Relaxed structures from a DFT study of H at the coincidence interface of Cu(111) with Ta-terminated trigonal Ta2N(0001)

They can include metastable forms and reference structures, such as a clean host or a free molecule. Learned potentials proposed many of the starting structures, and made any amorphous part.

A periodic cell (Cu90HN18Ta36), relaxed in r2SCAN with the first 31 atoms held:
145
Lattice="8.849 2.1896 0 -6.3207 6.5687 0 0 0 24.4581" pbc="T T T"
N 0.414 4.614 19.546
N 3.371 5.349 19.546
N 1.256 7.543 19.546
N -0.437 1.718 19.59
N 2.528 2.434 19.555
N 5.494 3.158 19.59
N -2.545 3.871 19.59
N -4.647 6.081 19.555
N -1.689 6.802 19.555
Ta 1.271 1.219 20.847
Ta 4.208 1.929 20.847
Ta -2.966 5.6 20.847
Ta 7.206 2.64 20.903
Ta -0.844 3.46 20.903
Ta 2.095 4.14 20.853
Ta 4.999 4.837 20.903
Ta 0.005 6.324 20.853
Ta 2.941 7.042 20.853
Cu 0.53 4.938 23.033
Cu 3.032 5.288 23.033
Cu -3.376 7.295 23.031
Cu 1.479 7.28 23.033
Cu 0.284 0.52 23.115
Cu 1.645 2.766 23.072
Cu 4.096 3.133 23.115
Cu -1.868 5.094 23.115
Cu -4.493 5.151 23.072
Cu -0.961 7.4 23.072
Cu -0.794 2.678 23.284
Cu 6.504 2.988 23.284
Cu 5.651 5.271 23.284
Cu 2.962 2.179 0.731
Cu 1.739 4.36 0.691
Cu 0.384 6.526 0.693
Cu -4.634 6.578 0.731
Cu -2.117 6.559 0.733
Cu 2.936 6.618 0.692
Cu 0.466 2.136 0.821
Cu 5.414 2.172 0.822
Cu 7.944 2.174 0.771
Cu -0.8 4.328 0.771
Cu -3.349 4.439 0.821
Cu 4.235 4.435 0.771
Cu 6.743 4.376 0.897
Cu 0.443 3.645 2.837
Cu 2.957 3.641 2.817
Cu -0.84 5.831 2.821
Cu 1.69 5.831 2.783
Cu 4.208 5.846 2.837
Cu 0.419 8.004 2.837
Cu 2.954 8.024 2.817
Cu -0.828 1.441 2.872
Cu 1.706 1.449 2.853
Cu 4.207 1.442 2.855
Cu 5.466 3.638 2.872
Cu -2.099 3.661 2.874
Cu -3.37 5.849 2.856
Cu 0.429 0.709 4.917
Cu -0.832 2.908 4.912
Cu 1.694 2.912 4.915
Cu 4.215 2.913 4.922
Cu 6.746 2.905 4.913
Cu -4.631 5.095 4.915
Cu -2.092 5.105 4.926
Cu 0.434 5.104 4.905
Cu 2.95 5.098 4.901
Cu 5.484 5.102 4.915
Cu -3.363 7.288 4.928
Cu -0.833 7.287 4.921
Cu 1.695 7.279 4.899
Cu 0.428 2.171 6.971
Cu 2.971 2.189 6.98
Cu 5.484 2.181 6.988
Cu 7.982 2.168 6.98
Cu -0.812 4.34 6.988
Cu -3.355 4.363 6.982
Cu 1.702 4.367 7.004
Cu 4.234 4.395 6.988
Cu 6.752 4.364 6.981
Cu -4.638 6.547 6.976
Cu -2.09 6.546 6.992
Cu 0.43 6.547 7.006
Cu 2.95 6.555 6.999
Cu 4.223 1.4 9.041
Cu -0.83 1.468 9.049
Cu 1.74 1.46 8.984
Cu -3.396 5.844 9.023
Cu 2.87 8.072 9.041
Cu -2.115 3.611 9.057
Cu 0.504 3.576 9.114
Cu 5.52 3.627 9.058
Cu 3.061 3.674 9.055
Cu -0.846 5.712 9.057
Cu 1.691 5.821 9.1
Cu 4.229 5.903 9.108
Cu 0.353 7.981 9.115
Cu 0.584 1.091 11.112
Cu -2.503 4.975 11.127
Cu -4.875 5.402 11.125
Cu -1.024 6.886 11.145
H 2.441 1.054 11.236
Cu 4.587 2.622 11.153
Cu 2.18 2.874 11.156
Cu 6.971 2.917 11.185
Cu -0.909 3.024 11.18
Cu 0.518 4.931 11.208
Cu 5.398 4.958 11.176
Cu 3.017 5.199 11.205
Cu 1.536 7.272 11.201
Ta 2.887 0.757 13.06
Ta 5.898 1.479 13.343
Ta -1.25 5.132 13.339
Ta 4.62 6.541 13.345
Ta 0.793 2.948 13.352
Ta 3.747 3.679 13.355
Ta 6.718 4.384 13.391
Ta 1.666 5.844 13.403
Ta 2.494 8.726 13.353
N -0.427 1.695 14.641
N 2.515 2.393 14.593
N 5.444 3.163 14.644
N -2.535 3.919 14.641
N -4.618 6.111 14.587
N -1.736 6.834 14.586
N 0.405 4.626 14.677
N 3.356 5.365 14.677
N 1.24 7.545 14.675
Ta 1.258 1.218 15.899
Ta 4.194 1.944 15.9
Ta 7.145 2.685 15.928
Ta -0.86 3.412 15.928
Ta 2.094 4.137 15.926
Ta 5.043 4.875 15.926
Ta -2.962 5.615 15.897
Ta -0.014 6.333 15.928
Ta 2.938 7.065 15.926
Ta 5.892 1.461 18.285
Ta 8.844 2.191 18.283
Ta 0.834 2.909 18.281
Ta 3.791 3.641 18.283
Ta 6.736 4.373 18.307
Ta -1.275 5.099 18.285
Ta 1.679 5.833 18.277
Ta 4.634 6.561 18.282
Ta -3.377 7.292 18.279

A slab (Cu91HN18Ta36), relaxed in r2SCAN with the first 31 atoms held:
146
Lattice="8.849 2.1896 0 -6.3207 6.5687 0 0 0 35.14" pbc="T T F"
N -0.431 1.711 12.709
N 2.533 2.427 12.674
N 5.499 3.151 12.709
N -2.539 3.864 12.709
N 0.419 4.607 12.664
N 3.376 5.342 12.664
N -4.642 6.074 12.674
N -1.684 6.795 12.674
N 1.262 7.536 12.664
Ta 1.276 1.212 13.966
Ta 4.213 1.922 13.966
Ta 7.211 2.633 14.022
Ta -0.839 3.453 14.022
Ta 2.1 4.133 13.972
Ta 5.005 4.83 14.022
Ta -2.961 5.592 13.966
Ta 0.01 6.317 13.972
Ta 2.946 7.035 13.972
Cu 0.289 0.513 16.234
Cu 1.651 2.758 16.191
Cu 4.101 3.126 16.234
Cu 0.535 4.931 16.152
Cu -4.488 5.143 16.191
Cu -1.862 5.087 16.234
Cu 3.038 5.28 16.152
Cu -3.371 7.288 16.15
Cu 1.484 7.273 16.152
Cu -0.956 7.393 16.191
Cu -0.789 2.671 16.403
Cu 6.509 2.981 16.403
Cu 5.657 5.264 16.403
H -0.421 1.694 5.371
Ta 0.838 2.909 6.469
Ta 3.794 3.639 6.508
Ta 6.745 4.37 6.464
Ta -1.264 5.096 6.505
Ta 1.683 5.831 6.514
Ta 4.637 6.561 6.509
Ta -3.376 7.291 6.504
Ta -0.418 8.024 6.504
Ta 2.525 8.755 6.468
N -0.424 1.694 7.79
N 2.521 2.424 7.776
N 5.486 3.16 7.777
N -2.524 3.874 7.777
N 0.42 4.603 7.778
N 3.374 5.342 7.783
N -4.642 6.076 7.776
N -1.686 6.803 7.779
N 1.267 7.541 7.778
Ta 1.267 1.207 9.049
Ta 4.214 1.936 9.041
Ta 2.109 4.127 9.047
Ta 5.057 4.857 9.048
Ta -2.949 5.587 9.041
Ta -0.001 6.315 9.043
Ta 2.949 7.047 9.047
Ta 7.161 2.665 9.053
Ta -0.843 3.398 9.053
Ta 0.839 2.905 11.401
Ta 3.797 3.633 11.4
Ta 6.742 4.368 11.422
Ta -1.27 5.096 11.398
Ta 1.685 5.828 11.39
Ta 4.641 6.555 11.399
Ta -3.371 7.287 11.389
Ta -0.422 8.022 11.397
Ta 2.53 8.752 11.402
Cu 2.962 2.169 18.296
Cu 7.943 2.166 18.339
Cu -0.801 4.316 18.339
Cu 1.741 4.35 18.255
Cu 4.237 4.426 18.339
Cu -2.119 6.549 18.297
Cu 0.38 6.516 18.255
Cu -4.634 6.568 18.297
Cu 2.936 6.61 18.257
Cu 0.467 2.124 18.389
Cu 5.411 2.164 18.388
Cu -3.348 4.43 18.391
Cu 6.743 4.366 18.468
Cu 1.684 5.819 20.331
Cu -0.831 1.432 20.439
Cu 1.702 1.435 20.412
Cu 4.199 1.429 20.411
Cu -2.105 3.647 20.44
Cu 0.438 3.631 20.391
Cu 2.952 3.628 20.372
Cu 5.463 3.626 20.439
Cu -3.376 5.839 20.413
Cu -0.847 5.818 20.372
Cu 4.204 5.836 20.392
Cu 0.412 7.994 20.391
Cu 2.949 8.014 20.373
Cu 0.42 5.088 22.439
Cu 2.941 5.082 22.438
Cu 1.685 7.267 22.437
Cu 0.425 0.697 22.472
Cu -0.842 2.896 22.476
Cu 1.683 2.894 22.46
Cu 4.202 2.891 22.472
Cu 6.739 2.887 22.475
Cu -4.64 5.084 22.46
Cu -2.109 5.093 22.473
Cu 5.47 5.085 22.476
Cu -3.375 7.273 22.484
Cu -0.847 7.272 22.46
Cu 0.416 2.161 24.53
Cu 2.94 2.165 24.536
Cu 5.47 2.164 24.531
Cu 8.002 2.158 24.524
Cu -3.376 4.355 24.531
Cu -0.846 4.357 24.523
Cu 1.678 4.355 24.514
Cu 4.202 4.355 24.524
Cu 6.736 4.353 24.532
Cu -4.64 6.54 24.536
Cu -2.111 6.545 24.536
Cu 0.416 6.543 24.514
Cu 2.943 6.541 24.514
Cu -0.852 1.423 26.583
Cu 1.676 1.424 26.59
Cu 4.204 1.427 26.59
Cu -2.113 3.617 26.584
Cu 0.413 3.616 26.581
Cu 2.937 3.617 26.584
Cu 5.466 3.618 26.584
Cu -3.378 5.805 26.59
Cu -0.849 5.807 26.583
Cu 1.676 5.806 26.576
Cu 4.203 5.806 26.582
Cu 0.413 7.994 26.581
Cu 2.941 7.992 26.584
Cu 0.411 0.692 28.627
Cu -0.852 2.882 28.624
Cu 1.675 2.883 28.626
Cu 4.204 2.884 28.627
Cu 6.732 2.883 28.623
Cu -4.644 5.072 28.627
Cu -2.114 5.073 28.627
Cu 0.414 5.072 28.623
Cu 2.94 5.073 28.624
Cu 5.469 5.074 28.624
Cu -3.38 7.262 28.632
Cu -0.85 7.263 28.625
Cu 1.677 7.261 28.623

A slab (Cu91HN18Ta36), relaxed in r2SCAN with the first 31 atoms held:
146
Lattice="8.849 2.1896 0 -6.3207 6.5687 0 0 0 35.14" pbc="T T F"
N -0.431 1.711 12.709
N 2.533 2.427 12.674
N 5.499 3.151 12.709
N -2.539 3.864 12.709
N 0.419 4.607 12.664
N 3.376 5.342 12.664
N -4.642 6.074 12.674
N -1.684 6.795 12.674
N 1.262 7.536 12.664
Ta 1.276 1.212 13.966
Ta 4.213 1.922 13.966
Ta 7.211 2.633 14.022
Ta -0.839 3.453 14.022
Ta 2.1 4.133 13.972
Ta 5.005 4.83 14.022
Ta -2.961 5.592 13.966
Ta 0.01 6.317 13.972
Ta 2.946 7.035 13.972
Cu 0.289 0.513 16.234
Cu 1.651 2.758 16.191
Cu 4.101 3.126 16.234
Cu 0.535 4.931 16.152
Cu -4.488 5.143 16.191
Cu -1.862 5.087 16.234
Cu 3.038 5.28 16.152
Cu -3.371 7.288 16.15
Cu 1.484 7.273 16.152
Cu -0.956 7.393 16.191
Cu -0.789 2.671 16.403
Cu 6.509 2.981 16.403
Cu 5.657 5.264 16.403
H 4.214 1.937 5.516
Ta -2.103 2.185 6.501
Ta 8.845 2.188 6.498
Ta 0.835 2.912 6.505
Ta 3.789 3.659 6.487
Ta -1.263 5.092 6.505
Ta 1.68 5.825 6.503
Ta 4.642 6.556 6.499
Ta -3.385 7.276 6.487
Ta -0.403 8.015 6.487
N -0.423 1.691 7.783
N 2.537 2.42 7.772
N 5.473 3.148 7.773
N -2.53 3.881 7.784
N 0.421 4.612 7.785
N 3.371 5.355 7.783
N -4.645 6.063 7.782
N -1.688 6.811 7.772
N 1.276 7.531 7.783
Ta 1.265 1.207 9.043
Ta 7.161 2.666 9.046
Ta -0.843 3.396 9.05
Ta 2.109 4.126 9.046
Ta 5.056 4.856 9.047
Ta -2.95 5.587 9.043
Ta -0.001 6.316 9.045
Ta 4.214 1.937 9.054
Ta 2.949 7.046 9.053
Ta 0.839 2.905 11.398
Ta 3.797 3.634 11.402
Ta 6.742 4.367 11.419
Ta -1.269 5.096 11.4
Ta 1.685 5.827 11.389
Ta 4.641 6.555 11.398
Ta -3.371 7.286 11.393
Ta -0.421 8.022 11.4
Ta 2.53 8.754 11.399
Cu 2.959 2.163 18.296
Cu 7.94 2.16 18.339
Cu -0.804 4.31 18.34
Cu 1.738 4.344 18.255
Cu 4.235 4.421 18.34
Cu -2.121 6.543 18.297
Cu 0.378 6.51 18.255
Cu -4.636 6.562 18.298
Cu 2.933 6.604 18.258
Cu 0.465 2.117 18.389
Cu 5.409 2.159 18.388
Cu -3.35 4.424 18.392
Cu 6.741 4.36 18.468
Cu 1.68 5.808 20.332
Cu -0.835 1.421 20.44
Cu 1.698 1.424 20.413
Cu 4.195 1.418 20.412
Cu -2.11 3.636 20.442
Cu 0.434 3.62 20.392
Cu 2.948 3.617 20.372
Cu 5.459 3.615 20.439
Cu -3.38 5.828 20.415
Cu -0.851 5.807 20.374
Cu 4.199 5.825 20.393
Cu 0.408 7.983 20.391
Cu 2.944 8.003 20.374
Cu 0.414 5.073 22.44
Cu 2.935 5.066 22.439
Cu 1.679 7.251 22.438
Cu 0.419 0.681 22.473
Cu -0.848 2.88 22.477
Cu 1.678 2.878 22.461
Cu 4.196 2.875 22.473
Cu 6.734 2.871 22.476
Cu -4.646 5.068 22.461
Cu -2.115 5.077 22.475
Cu 5.465 5.069 22.477
Cu -3.381 7.258 22.486
Cu -0.853 7.256 22.461
Cu 0.409 2.141 24.532
Cu 2.933 2.145 24.537
Cu 5.463 2.144 24.532
Cu 7.994 2.138 24.526
Cu -3.384 4.335 24.532
Cu -0.853 4.337 24.525
Cu 1.67 4.335 24.516
Cu 4.195 4.335 24.526
Cu 6.729 4.333 24.534
Cu -4.647 6.52 24.538
Cu -2.118 6.526 24.537
Cu 0.409 6.523 24.516
Cu 2.936 6.521 24.516
Cu -0.86 1.4 26.585
Cu 1.668 1.401 26.592
Cu 4.196 1.404 26.592
Cu -2.122 3.594 26.586
Cu 0.405 3.593 26.583
Cu 2.929 3.594 26.586
Cu 5.458 3.595 26.586
Cu -3.386 5.782 26.593
Cu -0.857 5.783 26.585
Cu 1.668 5.782 26.579
Cu 4.195 5.783 26.584
Cu 0.405 7.971 26.583
Cu 2.933 7.969 26.586
Cu 0.403 0.666 28.63
Cu -0.861 2.857 28.626
Cu 1.667 2.857 28.629
Cu 4.195 2.859 28.629
Cu 6.723 2.858 28.626
Cu -4.653 5.046 28.63
Cu -2.123 5.047 28.63
Cu 0.405 5.047 28.625
Cu 2.931 5.047 28.626
Cu 5.46 5.048 28.627
Cu -3.389 7.236 28.634
Cu -0.859 7.237 28.628
Cu 1.668 7.236 28.625

A slab (Cu91HN18Ta36), relaxed in r2SCAN with the first 31 atoms held:
146
Lattice="8.849 2.1896 0 -6.3207 6.5687 0 0 0 35.14" pbc="T T F"
N -0.431 1.711 12.709
N 2.533 2.427 12.674
N 5.499 3.151 12.709
N -2.539 3.864 12.709
N 0.419 4.607 12.664
N 3.376 5.342 12.664
N -4.642 6.074 12.674
N -1.684 6.795 12.674
N 1.262 7.536 12.664
Ta 1.276 1.212 13.966
Ta 4.213 1.922 13.966
Ta 7.211 2.633 14.022
Ta -0.839 3.453 14.022
Ta 2.1 4.133 13.972
Ta 5.005 4.83 14.022
Ta -2.961 5.592 13.966
Ta 0.01 6.317 13.972
Ta 2.946 7.035 13.972
Cu 0.289 0.513 16.234
Cu 1.651 2.758 16.191
Cu 4.101 3.126 16.234
Cu 0.535 4.931 16.152
Cu -4.488 5.143 16.191
Cu -1.862 5.087 16.234
Cu 3.038 5.28 16.152
Cu -3.371 7.288 16.15
Cu 1.484 7.273 16.152
Cu -0.956 7.393 16.191
Cu -0.789 2.671 16.403
Cu 6.509 2.981 16.403
Cu 5.657 5.264 16.403
Ta 0.84 2.912 6.503
Ta 3.793 3.642 6.502
Ta 6.741 4.371 6.499
Ta -1.266 5.099 6.502
Ta 1.684 5.831 6.508
Ta 4.635 6.56 6.503
Ta -3.372 7.29 6.502
Ta -0.422 8.022 6.503
Ta 2.526 8.751 6.502
N -0.425 1.694 7.779
N 2.528 2.423 7.778
N 5.479 3.155 7.779
N -2.528 3.881 7.779
N 0.419 4.61 7.78
N 3.374 5.342 7.78
N -4.636 6.073 7.778
N -1.687 6.802 7.778
N 1.262 7.535 7.78
Ta 1.264 1.207 9.039
Ta 4.214 1.936 9.039
Ta 7.162 2.666 9.043
Ta -0.843 3.395 9.043
Ta 2.108 4.126 9.042
Ta 5.057 4.856 9.043
Ta -2.95 5.585 9.039
Ta -0.001 6.314 9.041
Ta 2.948 7.046 9.041
Ta 0.839 2.905 11.396
Ta 3.797 3.634 11.398
Ta 6.742 4.368 11.417
Ta -1.27 5.096 11.397
Ta 1.685 5.828 11.387
Ta 4.641 6.555 11.396
Ta -3.371 7.287 11.388
Ta -0.422 8.023 11.396
Ta 2.53 8.753 11.397
Cu 2.962 2.172 18.296
Cu 7.943 2.168 18.338
Cu -0.801 4.318 18.34
Cu 1.742 4.354 18.256
Cu 4.237 4.429 18.339
Cu 0.381 6.518 18.254
Cu -4.634 6.571 18.297
Cu -2.119 6.552 18.298
Cu 2.936 6.613 18.255
Cu 0.467 2.127 18.388
Cu 5.412 2.167 18.389
Cu -3.348 4.433 18.388
Cu 6.744 4.368 18.469
Cu 1.686 5.827 20.333
Cu -0.829 1.435 20.441
Cu 1.703 1.44 20.411
Cu 4.2 1.434 20.412
Cu 0.439 3.635 20.39
Cu 2.954 3.633 20.372
Cu 5.463 3.631 20.44
Cu -2.105 3.652 20.438
Cu -3.377 5.843 20.414
Cu -0.846 5.824 20.371
Cu 4.205 5.842 20.391
Cu 0.414 7.998 20.39
Cu 2.95 8.02 20.371
Cu 0.422 5.096 22.435
Cu 2.943 5.091 22.437
Cu 1.689 7.277 22.442
Cu 0.428 0.701 22.475
Cu -0.84 2.903 22.472
Cu 1.685 2.901 22.46
Cu 4.203 2.898 22.475
Cu 6.741 2.892 22.473
Cu -4.643 5.091 22.464
Cu -2.108 5.1 22.468
Cu 5.471 5.093 22.475
Cu -3.376 7.281 22.482
Cu -0.845 7.279 22.46
Cu 0.417 2.167 24.525
Cu 2.94 2.173 24.536
Cu 5.473 2.17 24.532
Cu 8.004 2.173 24.535
Cu -3.376 4.366 24.525
Cu -0.844 4.365 24.517
Cu 1.681 4.364 24.509
Cu 4.205 4.365 24.525
Cu 6.738 4.359 24.527
Cu -4.632 6.544 24.547
Cu 2.939 6.546 24.525
Cu -2.111 6.554 24.53
Cu 0.422 6.551 24.509
Cu 1.674 1.434 26.585
Cu 4.203 1.436 26.586
Cu -0.849 1.455 26.607
Cu -2.112 3.626 26.57
Cu 0.416 3.626 26.568
Cu 2.939 3.63 26.58
Cu 5.471 3.626 26.58
Cu -3.358 5.804 26.614
Cu -0.847 5.818 26.57
Cu 1.66 5.806 26.601
Cu 4.206 5.82 26.578
Cu 0.417 8.002 26.577
Cu 2.943 8.002 26.579
Cu 0.414 0.702 28.624
Cu 1.696 2.881 28.608
Cu 4.206 2.895 28.623
Cu 6.737 2.899 28.62
Cu -4.643 5.083 28.624
Cu 2.936 5.085 28.62
Cu 5.45 5.075 28.606
Cu -3.376 7.268 28.628
Cu -0.847 7.295 28.608
Cu 1.679 7.273 28.62
Cu -0.849 2.897 28.672
Cu -2.108 5.081 28.675
Cu 0.411 5.082 28.671
H -0.85 4.35 29.607

A slab (Cu91HN18Ta36), relaxed in r2SCAN with the first 31 atoms held:
146
Lattice="8.849 2.1896 0 -6.3207 6.5687 0 0 0 35.14" pbc="T T F"
N -0.431 1.711 12.709
N 2.533 2.427 12.674
N 5.499 3.151 12.709
N -2.539 3.864 12.709
N 0.419 4.607 12.664
N 3.376 5.342 12.664
N -4.642 6.074 12.674
N -1.684 6.795 12.674
N 1.262 7.536 12.664
Ta 1.276 1.212 13.966
Ta 4.213 1.922 13.966
Ta 7.211 2.633 14.022
Ta -0.839 3.453 14.022
Ta 2.1 4.133 13.972
Ta 5.005 4.83 14.022
Ta -2.961 5.592 13.966
Ta 0.01 6.317 13.972
Ta 2.946 7.035 13.972
Cu 0.289 0.513 16.234
Cu 1.651 2.758 16.191
Cu 4.101 3.126 16.234
Cu 0.535 4.931 16.152
Cu -4.488 5.143 16.191
Cu -1.862 5.087 16.234
Cu 3.038 5.28 16.152
Cu -3.371 7.288 16.15
Cu 1.484 7.273 16.152
Cu -0.956 7.393 16.191
Cu -0.789 2.671 16.403
Cu 6.509 2.981 16.403
Cu 5.657 5.264 16.403
Ta 0.84 2.912 6.502
Ta 3.793 3.642 6.502
Ta 6.741 4.372 6.498
Ta -1.265 5.1 6.502
Ta 1.684 5.832 6.507
Ta 4.635 6.56 6.503
Ta -3.372 7.291 6.501
Ta -0.422 8.022 6.502
Ta 2.526 8.752 6.502
N -0.424 1.694 7.778
N 2.528 2.424 7.777
N 5.479 3.156 7.778
N -2.528 3.881 7.778
N 0.419 4.611 7.779
N 3.373 5.343 7.779
N -4.636 6.074 7.778
N -1.687 6.803 7.777
N 1.262 7.536 7.779
Ta 1.264 1.208 9.038
Ta 4.214 1.937 9.038
Ta 7.162 2.667 9.043
Ta -0.843 3.396 9.042
Ta 2.108 4.127 9.041
Ta 5.056 4.857 9.042
Ta -2.951 5.586 9.038
Ta -0.001 6.315 9.041
Ta 2.948 7.047 9.041
Ta 0.838 2.905 11.396
Ta 3.797 3.634 11.397
Ta 6.742 4.368 11.417
Ta -1.27 5.096 11.397
Ta 1.686 5.827 11.387
Ta 4.64 6.555 11.396
Ta -3.371 7.287 11.388
Ta -0.422 8.023 11.396
Ta 2.53 8.753 11.396
Cu 2.961 2.172 18.296
Cu 7.943 2.168 18.339
Cu -0.8 4.318 18.337
Cu 1.741 4.353 18.256
Cu 4.237 4.428 18.338
Cu 0.38 6.519 18.254
Cu -4.633 6.571 18.296
Cu -2.118 6.55 18.297
Cu 2.936 6.613 18.253
Cu 0.468 2.126 18.387
Cu 5.412 2.167 18.389
Cu -3.347 4.432 18.39
Cu 6.743 4.369 18.466
Cu 1.686 5.825 20.329
Cu -0.831 1.438 20.437
Cu 1.702 1.439 20.412
Cu 4.199 1.433 20.406
Cu 0.438 3.634 20.389
Cu 2.953 3.633 20.372
Cu 5.465 3.631 20.438
Cu -2.103 3.651 20.438
Cu -3.376 5.843 20.412
Cu -0.846 5.821 20.372
Cu 4.204 5.84 20.39
Cu 0.414 7.998 20.39
Cu 2.95 8.018 20.37
Cu 0.422 5.093 22.436
Cu 2.941 5.089 22.436
Cu 1.688 7.273 22.437
Cu 0.424 0.703 22.47
Cu -0.84 2.902 22.48
Cu 1.683 2.902 22.457
Cu 4.204 2.896 22.467
Cu 6.743 2.893 22.472
Cu -4.639 5.089 22.459
Cu -2.108 5.096 22.469
Cu 5.473 5.093 22.474
Cu -3.373 7.279 22.479
Cu -0.846 7.277 22.454
Cu 0.421 2.165 24.532
Cu 2.939 2.175 24.525
Cu 5.476 2.171 24.519
Cu 8.002 2.162 24.527
Cu -3.375 4.363 24.533
Cu -0.843 4.367 24.524
Cu 1.681 4.361 24.517
Cu 4.205 4.36 24.519
Cu 6.734 4.358 24.532
Cu -4.637 6.547 24.532
Cu -2.11 6.547 24.524
Cu 2.945 6.547 24.514
Cu 0.417 6.55 24.509
Cu 4.207 1.436 26.549
Cu -0.848 1.431 26.575
Cu 1.691 1.43 26.598
Cu -2.111 3.624 26.575
Cu 0.415 3.625 26.572
Cu 2.946 3.616 26.592
Cu 5.46 3.616 26.591
Cu -3.372 5.823 26.599
Cu -0.85 5.827 26.59
Cu 1.678 5.815 26.568
Cu 4.206 5.813 26.574
Cu 0.404 8.001 26.59
Cu 2.945 8 26.577
Cu 0.422 0.697 28.617
Cu -0.85 2.891 28.616
Cu 1.655 2.906 28.617
Cu 6.758 2.902 28.614
Cu -4.643 5.082 28.617
Cu -2.114 5.055 28.617
Cu 0.414 5.088 28.612
Cu 2.945 5.081 28.612
Cu 5.465 5.076 28.614
Cu 1.678 7.267 28.611
Cu 4.205 2.883 28.667
Cu -3.37 7.275 28.673
Cu -0.856 7.276 28.665
H 4.211 1.433 29.612
